Relaxed structures: Zr2RuGa8

One point defect at a time was put into Zr2RuGa8: Zr vacancy; Ru-on-Zr antisite; Ru vacancy. The perfect cell has 44 atoms. Its lattice was held, and the atoms relaxed.

Zr2RuGa8 (P4/mmm), relaxed in r2SCAN:
{"group": "P4/mmm", "cell": {"a": 4.149, "c": 10.824}, "sites": [["Ga", "2e", 0, 0.5, 0.5], ["Ga", "2h", 0.5, 0.5, 0.3121], ["Ga", "4i", 0, 0.5, 0.1264], ["Ru", "1a", 0, 0, 0], ["Zr", "2g", 0, 0, 0.3127]]}

Zr2RuGa8 (P4/mmm), relaxed in PBEsol:
{"group": "P4/mmm", "cell": {"a": 4.13, "c": 10.75}, "sites": [["Ga", "2e", 0, 0.5, 0.5], ["Ga", "2h", 0.5, 0.5, 0.3135], ["Ga", "4i", 0, 0.5, 0.1275], ["Ru", "1a", 0, 0, 0], ["Zr", "2g", 0, 0, 0.3128]]}

A neutral Zr vacancy in Zr2RuGa8 (P4/mmm), 44-atom cell, relaxed in r2SCAN:
{"group": "I4mm", "cell": {"a": 8.297, "c": 21.648}, "sites": [["Ga", "8c", 0.2401, 0.2401, 0.1551], ["Ga", "8c", 0.2497, 0.2497, 0.344], ["Ga", "8d", 0, 0.2391, 0.2453], ["Ga", "8d", 0, 0.2408, 0.0661], ["Ga", "8d", 0, 0.2507, 0.5647], ["Ga", "8d", 0, 0.2515, 0.4378], ["Ga", "8d", 0, 0.2523, 0.7494], ["Ga", "8d", 0, 0.2523, 0.9374], ["Ru", "2a", 0, 0, 0.5004], ["Ru", "2a", 0, 0, 0.9964], ["Ru", "4b", 0, 0.5, 0.0015], ["Zr", "2a", 0, 0, 0.3436], ["Zr", "2a", 0, 0, 0.6575], ["Zr", "2a", 0, 0, 0.8433], ["Zr", "4b", 0, 0.5, 0.1568], ["Zr", "4b", 0, 0.5, 0.3431]]}

A neutral Zr vacancy in Zr2RuGa8 (P4/mmm), 44-atom cell, relaxed in PBEsol:
{"group": "I4mm", "cell": {"a": 8.259, "c": 21.5}, "sites": [["Ga", "8c", 0.2412, 0.2412, 0.1557], ["Ga", "8c", 0.2497, 0.2497, 0.3433], ["Ga", "8d", 0, 0.24, 0.2457], ["Ga", "8d", 0, 0.2414, 0.0665], ["Ga", "8d", 0, 0.2505, 0.5651], ["Ga", "8d", 0, 0.2515, 0.4371], ["Ga", "8d", 0, 0.2521, 0.9368], ["Ga", "8d", 0, 0.2521, 0.7495], ["Ru", "2a", 0, 0, 0.5003], ["Ru", "2a", 0, 0, 0.9967], ["Ru", "4b", 0, 0.5, 0.0015], ["Zr", "2a", 0, 0, 0.3436], ["Zr", "2a", 0, 0, 0.6574], ["Zr", "2a", 0, 0, 0.8432], ["Zr", "4b", 0, 0.5, 0.157], ["Zr", "4b", 0, 0.5, 0.3432]]}

A neutral Ru-on-Zr antisite in Zr2RuGa8 (P4/mmm), 44-atom cell, relaxed in r2SCAN:
{"group": "I4mm", "cell": {"a": 8.297, "c": 21.648}, "sites": [["Ga", "8c", 0.2392, 0.2392, 0.1577], ["Ga", "8c", 0.2492, 0.2492, 0.3445], ["Ga", "8d", 0, 0.237, 0.2464], ["Ga", "8d", 0, 0.248, 0.063], ["Ga", "8d", 0, 0.2503, 0.4386], ["Ga", "8d", 0, 0.2512, 0.5662], ["Ga", "8d", 0, 0.2519, 0.7509], ["Ga", "8d", 0, 0.2524, 0.9362], ["Ru", "2a", 0, 0, 0.1281], ["Ru", "2a", 0, 0, 0.5022], ["Ru", "2a", 0, 0, 0.9954], ["Ru", "4b", 0, 0.5, 0.0023], ["Zr", "2a", 0, 0, 0.3455], ["Zr", "2a", 0, 0, 0.6585], ["Zr", "2a", 0, 0, 0.8434], ["Zr", "4b", 0, 0.5, 0.1598], ["Zr", "4b", 0, 0.5, 0.3445]]}

A neutral Ru-on-Zr antisite in Zr2RuGa8 (P4/mmm), 44-atom cell, relaxed in PBEsol:
{"group": "I4mm", "cell": {"a": 8.259, "c": 21.5}, "sites": [["Ga", "8c", 0.2408, 0.2408, 0.1581], ["Ga", "8c", 0.2492, 0.2492, 0.3436], ["Ga", "8d", 0, 0.2374, 0.2464], ["Ga", "8d", 0, 0.2481, 0.0639], ["Ga", "8d", 0, 0.2505, 0.4377], ["Ga", "8d", 0, 0.2508, 0.5665], ["Ga", "8d", 0, 0.2517, 0.7507], ["Ga", "8d", 0, 0.2521, 0.9359], ["Ru", "2a", 0, 0, 0.1308], ["Ru", "2a", 0, 0, 0.5017], ["Ru", "2a", 0, 0, 0.9964], ["Ru", "4b", 0, 0.5, 0.0022], ["Zr", "2a", 0, 0, 0.3455], ["Zr", "2a", 0, 0, 0.6584], ["Zr", "2a", 0, 0, 0.8433], ["Zr", "4b", 0, 0.5, 0.1597], ["Zr", "4b", 0, 0.5, 0.3444]]}

A neutral Ru vacancy in Zr2RuGa8 (P4/mmm), 44-atom cell, relaxed in r2SCAN:
{"group": "I4/mmm", "cell": {"a": 8.297, "c": 21.648}, "sites": [["Ga", "16m", 0.25, 0.25, 0.155], ["Ga", "16n", 0, 0.2396, 0.0607], ["Ga", "16n", 0, 0.2499, 0.2489], ["Ga", "16n", 0, 0.251, 0.4364], ["Ru", "2b", 0, 0, 0.5], ["Ru", "4c", 0, 0.5, 0], ["Zr", "4e", 0, 0, 0.154], ["Zr", "4e", 0, 0, 0.3421], ["Zr", "8g", 0, 0.5, 0.1573]]}

A neutral Ru vacancy in Zr2RuGa8 (P4/mmm), 44-atom cell, relaxed in PBEsol:
{"group": "I4/mmm", "cell": {"a": 8.259, "c": 21.5}, "sites": [["Ga", "16m", 0.25, 0.25, 0.1557], ["Ga", "16n", 0, 0.2393, 0.0611], ["Ga", "16n", 0, 0.2501, 0.2491], ["Ga", "16n", 0, 0.251, 0.4358], ["Ru", "2b", 0, 0, 0.5], ["Ru", "4c", 0, 0.5, 0], ["Zr", "4e", 0, 0, 0.1544], ["Zr", "4e", 0, 0, 0.3421], ["Zr", "8g", 0, 0.5, 0.1573]]}
